Relaxed structures from a DFT study of the etch step (*N)2SiF2 + CH2F2(g) → (*N)SiF3 + *N(CH2F) (CH2F2 breaking the Si-N back bond; once the site has reacted with 1 HF; the site also has a dative bond to *NH2) on β-Si3N4(0001) with 6.0 NH2 and 6.0 NH per nm²

They can include metastable forms and reference structures, such as a clean host or a free molecule. Learned potentials proposed many of the starting structures, and made any amorphous part.

A slab (CF4H46N68Si45), relaxed in r2SCAN+rVV10 with the first 60 atoms held:
164
Lattice="13.1581 0 0 -6.5791 11.3953 0 0 0 25" pbc="T T F"
H 10.907 0.976 6
H 6.859 1.361 6
H 1.971 1.461 6
H 4.328 4.775 6
H 0.28 5.159 6
H 8.55 5.26 6
H -2.251 8.573 6
H 6.859 8.958 6
H 1.971 9.058 6
H 4.546 1.866 6.36
H -0.657 2.727 6.36
H 9.269 3.005 6.359
H -2.033 5.664 6.36
H 5.922 6.525 6.36
H 2.689 6.803 6.359
H 4.546 9.463 6.36
H -0.657 10.323 6.36
H -3.89 10.602 6.359
N 8.772 0 7.197
Si 10.487 0.212 7.197
Si 7.731 1.379 7.197
Si 1.52 2.207 7.197
N -0.203 2.392 7.197
N 4.609 2.426 7.197
N 8.752 2.779 7.197
N 2.193 3.798 7.197
Si 3.908 4.011 7.197
Si 1.152 5.177 7.197
Si 8.099 6.006 7.197
N -1.97 6.225 7.197
N 6.376 6.191 7.197
N 2.173 6.577 7.197
N -4.386 7.597 7.197
Si -2.672 7.809 7.197
Si 7.731 8.975 7.197
Si 1.52 9.804 7.197
N -0.203 9.989 7.197
N 4.609 10.023 7.197
N -4.406 10.375 7.197
N 4.386 0 8.649
N 10.985 1.02 8.649
N 1.97 1.372 8.649
N 6.783 1.406 8.649
Si 5.059 1.591 8.649
Si -1.152 2.42 8.649
Si 9.251 3.586 8.649
N -2.193 3.799 8.649
N 4.406 4.818 8.649
N 0.203 5.205 8.649
N 8.549 5.171 8.649
Si -1.52 5.389 8.649
Si 5.427 6.218 8.649
Si 2.672 7.384 8.649
N 4.386 7.597 8.649
N -2.173 8.617 8.649
N 1.97 8.969 8.649
N 6.782 9.003 8.649
Si 5.059 9.188 8.649
Si -1.152 10.017 8.649
Si -3.908 11.183 8.649
Si 10.493 0.191 10.093
Si 7.744 1.373 10.094
Si 1.516 2.193 10.142
N -0.215 2.399 10.083
N 4.627 2.421 10.094
N 8.765 2.781 10.096
N 2.196 3.787 10.122
Si 3.91 4.002 10.098
Si 1.165 5.173 10.097
Si 8.085 6.014 10.098
N -1.949 6.222 10.094
N 6.361 6.193 10.092
N 2.172 6.587 10.093
N -4.384 7.6 10.12
Si -2.665 7.807 10.106
Si 7.74 8.991 10.101
Si 1.498 9.797 10.102
N -0.225 9.99 10.099
N 4.623 10.009 10.098
N -4.4 10.398 10.11
N 2.201 11.383 10.116
N 6.815 1.371 11.541
Si -1.203 2.427 11.48
Si 9.238 3.611 11.544
N 4.377 4.836 11.534
Si -1.488 5.398 11.548
Si 5.41 6.211 11.548
N 6.788 8.981 11.547
N 10.99 1.003 11.553
N 1.909 1.385 11.624
Si 5.103 1.606 11.552
N -2.2 3.816 11.623
N 0.227 5.162 11.557
N 8.536 5.183 11.551
Si 2.659 7.389 11.558
N -2.182 8.611 11.56
N 1.943 8.963 11.556
Si 5.077 9.177 11.557
Si -1.181 10.02 11.561
Si -3.926 11.223 11.583
N 4.382 0.027 11.659
N 4.377 7.6 11.655
N -0.206 2.431 12.931
N 4.762 2.568 12.92
N 8.751 2.724 12.921
N 6.415 6.192 12.933
N -1.988 6.267 12.925
N 2.161 6.513 12.944
N -0.171 10.012 12.946
N 4.576 10.048 12.949
N -4.468 10.316 12.934
Si 10.454 0.206 13.005
Si 7.724 1.364 13.015
Si 3.928 4.049 13.012
Si 1.179 5.122 13.017
Si 8.108 6.008 13.012
Si -2.683 7.827 13.036
Si 7.709 8.935 13.016
Si 1.522 9.797 13.013
N 2.182 11.387 13.143
N 2.226 3.755 13.18
N 8.772 7.587 13.154
Si 1.629 2.134 13.255
H -0.392 3.303 13.458
H -0.704 1.763 13.569
H 2.921 6.47 13.625
H 6.068 6.851 13.628
H 4.126 9.409 13.607
H -0.509 10.682 13.633
H 4.521 1.952 13.686
H -2.273 5.639 13.669
H 9.073 3.167 13.772
H -4.066 10.662 13.792
F 2.847 1.209 13.942
N 11.107 0.989 14.41
N 0.148 4.985 14.396
N 4.296 4.975 14.422
N 6.727 8.832 14.431
N 2.109 8.985 14.419
N 6.799 1.304 14.467
N 8.612 5.167 14.455
N -2.182 8.497 14.538
H 5.265 5.171 14.616
H -0.446 5.761 14.648
H 1.806 8.035 14.581
H -1.23 8.837 14.563
H 6.049 9.557 14.601
H 6.196 2.064 14.74
F 0.994 2.014 14.841
H 7.954 4.494 14.826
H 10.599 1.728 14.872
H -2.791 9.166 14.986
H 11.583 0.412 15.087
H 0.578 4.554 15.204
H 8.89 5.8 15.194
H 7.273 0.905 15.264
H 3.81 4.668 15.254
H 7.209 8.557 15.275
H 2.084 9.531 15.269
H 2.644 1.757 16.185
F 4.552 2.296 16.51
C 3.243 2.293 16.917
F 2.823 3.597 16.951
H 3.205 1.899 17.934

A slab (CF4H46N68Si45), relaxed in r2SCAN+rVV10 with the first 60 atoms held:
164
Lattice="13.1581 0 0 -6.5791 11.3953 0 0 0 25" pbc="T T F"
H 10.907 0.976 6
H 6.859 1.361 6
H 1.971 1.461 6
H 4.328 4.775 6
H 0.28 5.159 6
H 8.55 5.26 6
H -2.251 8.573 6
H 6.859 8.958 6
H 1.971 9.058 6
H 4.546 1.866 6.36
H -0.657 2.727 6.36
H 9.269 3.005 6.359
H -2.033 5.664 6.36
H 5.922 6.525 6.36
H 2.689 6.803 6.359
H 4.546 9.463 6.36
H -0.657 10.323 6.36
H -3.89 10.602 6.359
N 8.772 0 7.197
Si 10.487 0.212 7.197
Si 7.731 1.379 7.197
Si 1.52 2.207 7.197
N -0.203 2.392 7.197
N 4.609 2.426 7.197
N 8.752 2.779 7.197
N 2.193 3.798 7.197
Si 3.908 4.011 7.197
Si 1.152 5.177 7.197
Si 8.099 6.006 7.197
N -1.97 6.225 7.197
N 6.376 6.191 7.197
N 2.173 6.577 7.197
N -4.386 7.597 7.197
Si -2.672 7.809 7.197
Si 7.731 8.975 7.197
Si 1.52 9.804 7.197
N -0.203 9.989 7.197
N 4.609 10.023 7.197
N -4.406 10.375 7.197
N 4.386 0 8.649
N 10.985 1.02 8.649
N 1.97 1.372 8.649
N 6.783 1.406 8.649
Si 5.059 1.591 8.649
Si -1.152 2.42 8.649
Si 9.251 3.586 8.649
N -2.193 3.799 8.649
N 4.406 4.818 8.649
N 0.203 5.205 8.649
N 8.549 5.171 8.649
Si -1.52 5.389 8.649
Si 5.427 6.218 8.649
Si 2.672 7.384 8.649
N 4.386 7.597 8.649
N -2.173 8.617 8.649
N 1.97 8.969 8.649
N 6.782 9.003 8.649
Si 5.059 9.188 8.649
Si -1.152 10.017 8.649
Si -3.908 11.183 8.649
Si 10.506 0.194 10.105
Si 7.75 1.375 10.092
Si 1.511 2.191 10.138
N -0.22 2.405 10.097
N 4.624 2.424 10.088
N 8.76 2.786 10.091
N 2.188 3.784 10.132
Si 3.906 4.003 10.101
Si 1.158 5.176 10.1
Si 8.074 6.012 10.098
N -1.956 6.227 10.086
N 6.349 6.181 10.101
N 2.173 6.585 10.091
N 8.77 7.595 10.115
Si -2.67 7.808 10.101
Si 7.739 8.984 10.099
Si 1.507 9.798 10.104
N -0.216 9.991 10.094
N 4.628 10.009 10.099
N -4.386 10.381 10.101
N 2.21 11.386 10.128
N 6.823 1.39 11.542
Si 5.11 1.608 11.539
Si -1.221 2.456 11.493
Si 9.215 3.62 11.542
Si -1.507 5.416 11.545
N 6.798 8.992 11.55
N 4.401 0.029 11.636
N 11.012 1.006 11.573
N 1.902 1.342 11.609
N 10.929 3.835 11.61
N 4.35 4.818 11.557
N 0.211 5.184 11.555
N 8.508 5.183 11.551
Si 5.397 6.191 11.564
Si 2.667 7.387 11.555
N -2.181 8.615 11.551
N 1.951 8.963 11.557
Si 5.086 9.171 11.555
Si -1.168 10.015 11.555
Si -3.894 11.189 11.565
N 4.382 7.594 11.651
N 4.724 2.541 12.905
N 8.74 2.732 12.923
N -2.01 6.276 12.924
N 2.182 6.486 12.928
N -0.153 10.018 12.933
N 4.584 10.043 12.937
N -4.358 10.283 12.934
Si 10.477 0.2 13.029
Si 7.728 1.359 13.014
N -0.259 2.591 12.974
Si 3.856 4 13.022
Si 1.164 5.123 13.014
Si 8.098 6.01 13.019
N 6.398 6.186 12.953
Si -2.697 7.842 13.033
Si 7.729 8.959 13.017
Si 1.538 9.798 13.018
N 8.758 7.59 13.144
Si 1.539 2.019 13.19
N 2.136 3.696 13.201
N 2.197 11.393 13.171
H -0.396 3.529 13.386
H 4.465 1.907 13.649
H -0.823 2.034 13.64
H -2.378 5.645 13.632
H 2.929 6.454 13.623
H 6.049 6.847 13.645
H 4.193 9.409 13.632
H -0.512 10.657 13.638
H 9.35 2.928 13.706
H -4.233 10.804 13.791
F 0.713 0.85 14.128
F 2.808 1.482 14.181
N 4.241 4.904 14.444
N 0.127 5.078 14.393
N 8.666 5.189 14.436
N 6.753 8.909 14.438
N 2.105 8.967 14.418
N 11.03 1.009 14.458
N 6.769 1.299 14.453
N -2.173 8.509 14.53
H 5.212 5.103 14.633
H -0.509 5.845 14.555
H 1.795 8.018 14.572
H -1.183 8.717 14.553
H 6.143 9.694 14.609
H 6.187 2.088 14.689
H 8.177 4.354 14.722
H -2.672 9.33 14.845
H 11.874 0.682 14.908
H 10.351 1.303 15.143
H 0.541 4.732 15.247
H 8.81 5.806 15.225
H 7.238 0.924 15.264
H 3.747 4.605 15.274
H 7.26 8.648 15.272
H 2.107 9.502 15.274
H 1.838 1.641 16.169
F 0.062 2.482 16.565
F 1.976 3.553 16.76
C 1.379 2.325 16.883
H 1.449 2.018 17.928

A slab (CF4H46N68Si45), relaxed in r2SCAN+rVV10 with the first 60 atoms held:
164
Lattice="13.1581 0 0 -6.5791 11.3953 0 0 0 25" pbc="T T F"
H 10.907 0.976 6
H 6.859 1.361 6
H 1.971 1.461 6
H 4.328 4.775 6
H 0.28 5.159 6
H 8.55 5.26 6
H -2.251 8.573 6
H 6.859 8.958 6
H 1.971 9.058 6
H 4.546 1.866 6.36
H -0.657 2.727 6.36
H 9.269 3.005 6.359
H -2.033 5.664 6.36
H 5.922 6.525 6.36
H 2.689 6.803 6.359
H 4.546 9.463 6.36
H -0.657 10.323 6.36
H -3.89 10.602 6.359
N 8.772 0 7.197
Si 10.487 0.212 7.197
Si 7.731 1.379 7.197
Si 1.52 2.207 7.197
N -0.203 2.392 7.197
N 4.609 2.426 7.197
N 8.752 2.779 7.197
N 2.193 3.798 7.197
Si 3.908 4.011 7.197
Si 1.152 5.177 7.197
Si 8.099 6.006 7.197
N -1.97 6.225 7.197
N 6.376 6.191 7.197
N 2.173 6.577 7.197
N -4.386 7.597 7.197
Si -2.672 7.809 7.197
Si 7.731 8.975 7.197
Si 1.52 9.804 7.197
N -0.203 9.989 7.197
N 4.609 10.023 7.197
N -4.406 10.375 7.197
N 4.386 0 8.649
N 10.985 1.02 8.649
N 1.97 1.372 8.649
N 6.783 1.406 8.649
Si 5.059 1.591 8.649
Si -1.152 2.42 8.649
Si 9.251 3.586 8.649
N -2.193 3.799 8.649
N 4.406 4.818 8.649
N 0.203 5.205 8.649
N 8.549 5.171 8.649
Si -1.52 5.389 8.649
Si 5.427 6.218 8.649
Si 2.672 7.384 8.649
N 4.386 7.597 8.649
N -2.173 8.617 8.649
N 1.97 8.969 8.649
N 6.782 9.003 8.649
Si 5.059 9.188 8.649
Si -1.152 10.017 8.649
Si -3.908 11.183 8.649
Si 10.506 0.194 10.105
Si 7.75 1.376 10.092
Si 1.512 2.19 10.138
N -0.22 2.406 10.097
N 4.627 2.424 10.087
N 8.761 2.786 10.091
N 2.19 3.784 10.132
Si 3.907 4.003 10.104
Si 1.159 5.175 10.099
Si 8.072 6.012 10.098
N -1.955 6.228 10.085
N 6.346 6.179 10.103
N 2.172 6.585 10.091
N 8.769 7.595 10.115
Si -2.671 7.808 10.102
Si 7.74 8.985 10.099
Si 1.506 9.8 10.103
N -0.216 9.99 10.094
N 4.628 10.008 10.099
N -4.386 10.381 10.101
N 2.211 11.387 10.128
N 6.824 1.389 11.542
Si 5.11 1.605 11.537
Si -1.221 2.456 11.493
Si 9.216 3.621 11.541
Si -1.506 5.417 11.543
Si 2.666 7.39 11.549
N 4.401 0.028 11.631
N 11.013 1.005 11.573
N 1.901 1.344 11.608
N 10.931 3.836 11.606
N 4.351 4.813 11.565
N 0.213 5.185 11.555
N 8.505 5.182 11.552
Si 5.395 6.186 11.568
N -2.18 8.613 11.551
N 1.951 8.965 11.557
N 6.799 8.993 11.55
Si 5.087 9.171 11.555
Si -1.17 10.014 11.555
Si -3.895 11.191 11.566
N 4.382 7.593 11.654
N 4.718 2.532 12.902
N 8.746 2.73 12.921
N -2.01 6.276 12.921
N 2.177 6.489 12.922
N -0.155 10.019 12.934
N 4.579 10.041 12.935
N -4.347 10.279 12.934
Si 10.478 0.2 13.029
Si 7.73 1.361 13.015
N -0.265 2.6 12.979
Si 3.851 3.987 13.034
Si 1.164 5.12 13.015
Si 8.099 6.009 13.02
N 6.397 6.195 12.959
Si -2.697 7.842 13.034
Si 7.733 8.962 13.016
Si 1.536 9.801 13.016
N 8.759 7.589 13.144
Si 1.527 2.008 13.195
N 2.131 3.695 13.208
N 2.198 11.393 13.175
H -0.404 3.544 13.371
H -0.831 2.049 13.648
H -2.374 5.645 13.632
H 2.904 6.524 13.629
H 6.077 6.899 13.624
H 4.195 9.407 13.634
H -0.515 10.658 13.639
H 4.476 1.901 13.654
H 9.346 2.934 13.709
H -4.233 10.804 13.792
F 0.688 0.811 14.065
F 2.783 1.476 14.183
N 0.137 5.099 14.398
N 8.666 5.185 14.436
N 6.751 8.909 14.435
N 2.09 8.96 14.422
N 11.034 1.009 14.46
N 6.773 1.316 14.454
N 4.292 4.772 14.498
N -2.174 8.498 14.536
H 5.189 5.215 14.611
H -0.505 5.857 14.574
H 1.716 8.037 14.585
H -1.192 8.738 14.56
H 6.148 9.702 14.597
H 6.203 2.117 14.683
H 8.165 4.357 14.723
H 11.878 0.665 14.899
H -2.702 9.283 14.891
H 10.349 1.266 15.154
H 0.486 4.663 15.238
H 3.61 5.041 15.185
H 8.806 5.804 15.223
H 7.241 0.947 15.269
H 7.276 8.686 15.27
H 2.083 9.509 15.271
H 3.014 2.576 16.151
F 1.054 2.885 16.411
C 2.255 2.455 16.922
F 2.127 1.14 17.228
H 2.444 3.012 17.843

A slab (CF4H46N68Si45), relaxed in r2SCAN+rVV10 with the first 60 atoms held:
164
Lattice="13.1581 0 0 -6.5791 11.3953 0 0 0 25" pbc="T T F"
H 10.907 0.976 6
H 6.859 1.361 6
H 1.971 1.461 6
H 4.328 4.775 6
H 0.28 5.159 6
H 8.55 5.26 6
H -2.251 8.573 6
H 6.859 8.958 6
H 1.971 9.058 6
H 4.546 1.866 6.36
H -0.657 2.727 6.36
H 9.269 3.005 6.359
H -2.033 5.664 6.36
H 5.922 6.525 6.36
H 2.689 6.803 6.359
H 4.546 9.463 6.36
H -0.657 10.323 6.36
H -3.89 10.602 6.359
N 8.772 0 7.197
Si 10.487 0.212 7.197
Si 7.731 1.379 7.197
Si 1.52 2.207 7.197
N -0.203 2.392 7.197
N 4.609 2.426 7.197
N 8.752 2.779 7.197
N 2.193 3.798 7.197
Si 3.908 4.011 7.197
Si 1.152 5.177 7.197
Si 8.099 6.006 7.197
N -1.97 6.225 7.197
N 6.376 6.191 7.197
N 2.173 6.577 7.197
N -4.386 7.597 7.197
Si -2.672 7.809 7.197
Si 7.731 8.975 7.197
Si 1.52 9.804 7.197
N -0.203 9.989 7.197
N 4.609 10.023 7.197
N -4.406 10.375 7.197
N 4.386 0 8.649
N 10.985 1.02 8.649
N 1.97 1.372 8.649
N 6.783 1.406 8.649
Si 5.059 1.591 8.649
Si -1.152 2.42 8.649
Si 9.251 3.586 8.649
N -2.193 3.799 8.649
N 4.406 4.818 8.649
N 0.203 5.205 8.649
N 8.549 5.171 8.649
Si -1.52 5.389 8.649
Si 5.427 6.218 8.649
Si 2.672 7.384 8.649
N 4.386 7.597 8.649
N -2.173 8.617 8.649
N 1.97 8.969 8.649
N 6.782 9.003 8.649
Si 5.059 9.188 8.649
Si -1.152 10.017 8.649
Si -3.908 11.183 8.649
Si 10.505 0.194 10.105
Si 7.748 1.377 10.093
Si 1.514 2.191 10.138
N -0.219 2.405 10.101
N 4.624 2.424 10.087
N 8.76 2.786 10.091
N 2.189 3.785 10.129
Si 3.906 4.002 10.101
Si 1.158 5.177 10.099
Si 8.073 6.011 10.098
N -1.96 6.226 10.083
N 6.347 6.179 10.102
N 2.174 6.585 10.092
N 8.768 7.595 10.116
Si -2.672 7.808 10.101
Si 7.738 8.984 10.1
Si 1.507 9.799 10.104
N -0.215 9.99 10.093
N 4.628 10.009 10.1
N -4.386 10.38 10.099
N 2.209 11.388 10.13
N 6.819 1.4 11.544
Si 5.104 1.603 11.539
Si -1.222 2.455 11.498
Si 9.214 3.62 11.542
Si -1.51 5.416 11.542
N -2.179 8.61 11.55
N 4.403 0.024 11.628
N 11.012 1.006 11.574
N 1.909 1.344 11.608
N 10.929 3.835 11.608
N 4.355 4.81 11.56
N 0.207 5.188 11.55
N 8.505 5.182 11.553
Si 5.396 6.188 11.567
Si 2.666 7.388 11.555
N 1.951 8.964 11.557
N 6.799 8.995 11.553
Si 5.086 9.171 11.557
Si -1.168 10.01 11.554
Si -3.892 11.187 11.562
N 4.382 7.592 11.652
N 4.677 2.511 12.91
N 8.744 2.73 12.923
N -2.013 6.274 12.922
N 2.179 6.49 12.927
N -0.155 10.018 12.933
N 4.577 10.04 12.937
N -4.324 10.264 12.929
Si 10.476 0.199 13.029
Si 7.728 1.36 13.014
N -0.275 2.602 12.995
Si 3.837 3.99 13.015
Si 1.159 5.128 13.009
Si 8.097 6.008 13.021
N 6.397 6.187 12.957
Si -2.698 7.84 13.032
Si 7.735 8.961 13.018
Si 1.536 9.799 13.018
N 8.757 7.587 13.145
Si 1.506 2.015 13.183
N 2.119 3.699 13.182
N 2.195 11.393 13.171
H -0.41 3.547 13.391
H 4.393 1.874 13.643
H -2.379 5.643 13.63
H 2.924 6.456 13.622
H 6.051 6.852 13.647
H 4.187 9.406 13.633
H -0.512 10.661 13.636
H -0.847 2.047 13.661
H 9.358 2.922 13.704
H -4.243 10.806 13.779
F 0.668 0.744 13.97
F 2.711 1.532 14.268
N 6.763 1.308 14.447
N 4.234 4.893 14.437
N 0.124 5.09 14.391
N 8.667 5.186 14.437
N 6.763 8.929 14.441
N 2.1 8.967 14.419
N 11.028 1.014 14.458
N -2.169 8.495 14.534
H 5.209 5.089 14.611
H -0.505 5.858 14.567
H 1.788 8.02 14.574
H -1.18 8.711 14.554
H 6.146 9.712 14.599
H 6.164 2.093 14.655
H 8.183 4.346 14.72
H 11.837 0.632 14.93
H -2.673 9.309 14.857
H 10.333 1.285 15.137
H 0.517 4.703 15.237
H 8.805 5.803 15.226
H 7.235 0.968 15.272
H 3.763 4.573 15.272
H 7.271 8.694 15.283
H 2.104 9.504 15.275
H 1.651 0.834 16.121
F 0.56 2.498 16.295
C 0.955 1.297 16.816
F -0.157 0.51 16.927
H 1.35 1.474 17.818

A slab (CF4H46N68Si45), relaxed in r2SCAN+rVV10 with the first 60 atoms held:
164
Lattice="13.1581 0 0 -6.5791 11.3953 0 0 0 25" pbc="T T F"
H 10.907 0.976 6
H 6.859 1.361 6
H 1.971 1.461 6
H 4.328 4.775 6
H 0.28 5.159 6
H 8.55 5.26 6
H -2.251 8.573 6
H 6.859 8.958 6
H 1.971 9.058 6
H 4.546 1.866 6.36
H -0.657 2.727 6.36
H 9.269 3.005 6.359
H -2.033 5.664 6.36
H 5.922 6.525 6.36
H 2.689 6.803 6.359
H 4.546 9.463 6.36
H -0.657 10.323 6.36
H -3.89 10.602 6.359
N 8.772 0 7.197
Si 10.487 0.212 7.197
Si 7.731 1.379 7.197
Si 1.52 2.207 7.197
N -0.203 2.392 7.197
N 4.609 2.426 7.197
N 8.752 2.779 7.197
N 2.193 3.798 7.197
Si 3.908 4.011 7.197
Si 1.152 5.177 7.197
Si 8.099 6.006 7.197
N -1.97 6.225 7.197
N 6.376 6.191 7.197
N 2.173 6.577 7.197
N -4.386 7.597 7.197
Si -2.672 7.809 7.197
Si 7.731 8.975 7.197
Si 1.52 9.804 7.197
N -0.203 9.989 7.197
N 4.609 10.023 7.197
N -4.406 10.375 7.197
N 4.386 0 8.649
N 10.985 1.02 8.649
N 1.97 1.372 8.649
N 6.783 1.406 8.649
Si 5.059 1.591 8.649
Si -1.152 2.42 8.649
Si 9.251 3.586 8.649
N -2.193 3.799 8.649
N 4.406 4.818 8.649
N 0.203 5.205 8.649
N 8.549 5.171 8.649
Si -1.52 5.389 8.649
Si 5.427 6.218 8.649
Si 2.672 7.384 8.649
N 4.386 7.597 8.649
N -2.173 8.617 8.649
N 1.97 8.969 8.649
N 6.782 9.003 8.649
Si 5.059 9.188 8.649
Si -1.152 10.017 8.649
Si -3.908 11.183 8.649
N 8.756 0.02 10.118
Si 10.474 0.217 10.101
Si 7.727 1.413 10.108
N -0.222 2.398 10.111
N 4.607 2.421 10.084
N 8.759 2.809 10.103
Si 3.904 4.006 10.119
Si 1.16 5.185 10.13
Si 8.084 5.992 10.099
N -1.933 6.215 10.104
N 6.361 6.174 10.086
N 2.172 6.596 10.098
N 8.78 7.57 10.121
Si -2.664 7.794 10.096
Si 7.737 8.944 10.088
Si 1.508 9.825 10.088
N -0.213 9.989 10.084
N 4.62 10.034 10.089
N -4.345 10.303 10.054
Si 1.517 2.168 10.154
N 2.183 3.785 10.194
Si -3.827 11.165 11.441
N 1.954 1.26 11.525
Si -1.197 2.4 11.531
Si 5.414 6.233 11.543
Si 2.678 7.454 11.526
N -2.184 8.63 11.542
N 6.786 8.937 11.525
N 1.949 9.012 11.541
Si -1.136 10.003 11.545
N 10.873 1.074 11.555
N 6.772 1.471 11.558
Si 5.048 1.619 11.557
Si 9.25 3.609 11.571
N 4.383 4.834 11.574
N 0.246 5.229 11.631
N 8.557 5.188 11.554
Si -1.489 5.401 11.577
N 4.389 7.623 11.614
Si 5.073 9.21 11.553
N -2.151 11.392 11.634
N -2.173 3.809 11.69
F 13.073 0.007 12.137
H 0.667 3.091 12.844
N -0.034 2.349 12.928
N 4.453 2.477 12.904
N -2.064 6.283 12.918
N 6.457 6.265 12.884
N 2.197 6.661 12.941
N -0.167 9.998 12.941
N 4.477 10.045 12.924
N -4.515 10.464 12.927
Si 10.42 0.238 13.015
Si 7.683 1.399 13.028
N 8.726 2.761 12.962
Si 8.137 6.059 12.993
Si -2.68 7.87 13.012
Si 7.673 8.963 12.995
Si 1.527 9.822 13.02
Si 1.04 0.777 13.056
Si 3.959 4.101 13.093
Si 1.126 5.371 13.142
N 8.719 0.032 13.172
N -4.377 7.664 13.154
H 3.873 1.855 13.461
H 9.484 2.731 13.64
N 2.258 4.111 13.632
H -2.494 5.657 13.6
H 2.953 6.648 13.62
H 6.078 6.862 13.616
H 4.033 9.408 13.584
H -3.789 10.432 13.647
H -0.508 10.691 13.608
H -0.57 2.553 13.773
F 2.249 1.325 14.056
N 10.869 1.164 14.414
N 6.646 1.321 14.399
N 4.666 4.889 14.435
N 8.681 5.25 14.419
H -0.732 6.041 14.386
N -2.268 8.784 14.411
N 6.686 8.871 14.396
F 0.258 0.306 14.468
H 5.912 2.011 14.483
H 5.66 5.008 14.514
N 0.046 5.406 14.466
N 2.085 9.037 14.454
H 6.068 9.656 14.546
H 8.366 4.3 14.557
H -1.299 9.001 14.586
H 1.746 8.112 14.671
H 11.767 0.923 14.818
C 2.14 3.659 14.968
H 10.161 1.132 15.135
H 1.16 3.255 15.214
H 7.219 8.695 15.238
H 7.076 1.109 15.287
H 2.923 2.974 15.268
H 4.165 4.994 15.301
H 8.618 5.788 15.272
H -2.751 8.514 15.256
H 2.09 9.629 15.273
H 0.479 5.442 15.377
F 2.291 4.763 15.934

A slab (CF4H46N68Si45), relaxed in r2SCAN+rVV10 with the first 60 atoms held:
164
Lattice="13.1581 0 0 -6.5791 11.3953 0 0 0 25" pbc="T T F"
H 10.907 0.976 6
H 6.859 1.361 6
H 1.971 1.461 6
H 4.328 4.775 6
H 0.28 5.159 6
H 8.55 5.26 6
H -2.251 8.573 6
H 6.859 8.958 6
H 1.971 9.058 6
H 4.546 1.866 6.36
H -0.657 2.727 6.36
H 9.269 3.005 6.359
H -2.033 5.664 6.36
H 5.922 6.525 6.36
H 2.689 6.803 6.359
H 4.546 9.463 6.36
H -0.657 10.323 6.36
H -3.89 10.602 6.359
N 8.772 0 7.197
Si 10.487 0.212 7.197
Si 7.731 1.379 7.197
Si 1.52 2.207 7.197
N -0.203 2.392 7.197
N 4.609 2.426 7.197
N 8.752 2.779 7.197
N 2.193 3.798 7.197
Si 3.908 4.011 7.197
Si 1.152 5.177 7.197
Si 8.099 6.006 7.197
N -1.97 6.225 7.197
N 6.376 6.191 7.197
N 2.173 6.577 7.197
N -4.386 7.597 7.197
Si -2.672 7.809 7.197
Si 7.731 8.975 7.197
Si 1.52 9.804 7.197
N -0.203 9.989 7.197
N 4.609 10.023 7.197
N -4.406 10.375 7.197
N 4.386 0 8.649
N 10.985 1.02 8.649
N 1.97 1.372 8.649
N 6.783 1.406 8.649
Si 5.059 1.591 8.649
Si -1.152 2.42 8.649
Si 9.251 3.586 8.649
N -2.193 3.799 8.649
N 4.406 4.818 8.649
N 0.203 5.205 8.649
N 8.549 5.171 8.649
Si -1.52 5.389 8.649
Si 5.427 6.218 8.649
Si 2.672 7.384 8.649
N 4.386 7.597 8.649
N -2.173 8.617 8.649
N 1.97 8.969 8.649
N 6.782 9.003 8.649
Si 5.059 9.188 8.649
Si -1.152 10.017 8.649
Si -3.908 11.183 8.649
N 8.755 0.022 10.116
Si 10.473 0.216 10.1
Si 7.726 1.413 10.107
N -0.221 2.398 10.111
N 4.606 2.421 10.085
N 8.757 2.81 10.103
Si 3.904 4.008 10.123
Si 1.158 5.183 10.13
Si 8.089 5.993 10.096
N -1.929 6.214 10.105
N 6.363 6.18 10.091
N 2.169 6.596 10.097
N 8.782 7.57 10.105
Si -2.665 7.792 10.093
Si 7.736 8.941 10.089
Si 1.506 9.829 10.086
N -0.214 9.99 10.084
N 4.621 10.036 10.089
N -4.348 10.302 10.054
Si 1.517 2.166 10.155
N 2.184 3.784 10.197
Si -3.835 11.154 11.447
N 1.958 1.259 11.526
Si -1.201 2.4 11.528
N 8.571 5.193 11.547
Si 5.412 6.248 11.542
Si 2.672 7.464 11.519
N -2.183 8.623 11.537
N 6.786 8.927 11.525
N 1.946 9.019 11.538
Si -1.137 9.993 11.546
N 10.867 1.077 11.554
N 6.768 1.468 11.557
Si 5.044 1.605 11.551
Si 9.248 3.612 11.569
N 4.38 4.839 11.587
N 0.248 5.225 11.634
Si -1.49 5.401 11.579
N 4.38 7.629 11.604
Si 5.077 9.213 11.555
N -2.156 11.381 11.637
N -2.175 3.81 11.692
F 13.069 0.014 12.119
H 0.657 3.1 12.824
N -0.036 2.354 12.922
N 4.447 2.455 12.904
N -2.053 6.284 12.926
N 6.442 6.26 12.892
N 2.182 6.679 12.936
N -0.17 9.982 12.944
N 4.469 10.05 12.917
N -4.536 10.464 12.936
Si 10.416 0.24 13.013
Si 1.033 0.778 13.049
Si 7.678 1.398 13.027
N 8.715 2.766 12.961
Si 8.123 6.054 12.987
Si -2.693 7.865 13.004
Si 7.665 8.95 13.016
Si 1.525 9.824 13.019
Si 3.963 4.076 13.089
Si 1.128 5.379 13.143
N -4.385 7.647 13.094
N 8.714 0.034 13.172
H 3.835 1.839 13.437
H 9.474 2.732 13.639
N 2.278 4.135 13.643
H -2.491 5.66 13.604
H 4.063 9.418 13.602
H -0.521 10.659 13.62
H 5.897 6.109 13.738
H 2.895 6.743 13.654
H -3.814 10.432 13.661
H -0.566 2.563 13.769
F 2.235 1.336 14.056
N 10.855 1.171 14.413
N 6.644 1.313 14.399
N 8.645 5.262 14.425
H -0.73 6.034 14.39
N -2.321 8.787 14.406
F 0.237 0.323 14.456
H 5.855 1.938 14.473
N 4.755 4.781 14.467
N 0.056 5.409 14.474
N 2.08 9.04 14.462
N 6.836 8.981 14.504
H 8.375 4.302 14.579
H -1.365 8.993 14.647
H 5.671 4.425 14.706
H 6.321 8.145 14.738
H 1.671 8.151 14.707
H 6.291 9.805 14.704
H 11.753 0.939 14.82
C 2.153 3.677 14.975
H 10.146 1.13 15.133
H 1.166 3.293 15.222
H -2.896 8.603 15.215
H 7.051 1.078 15.29
H 2.922 2.975 15.274
H 4.199 4.929 15.297
H 8.613 5.813 15.271
H 2.102 9.655 15.264
H 0.486 5.452 15.386
F 2.332 4.782 15.936
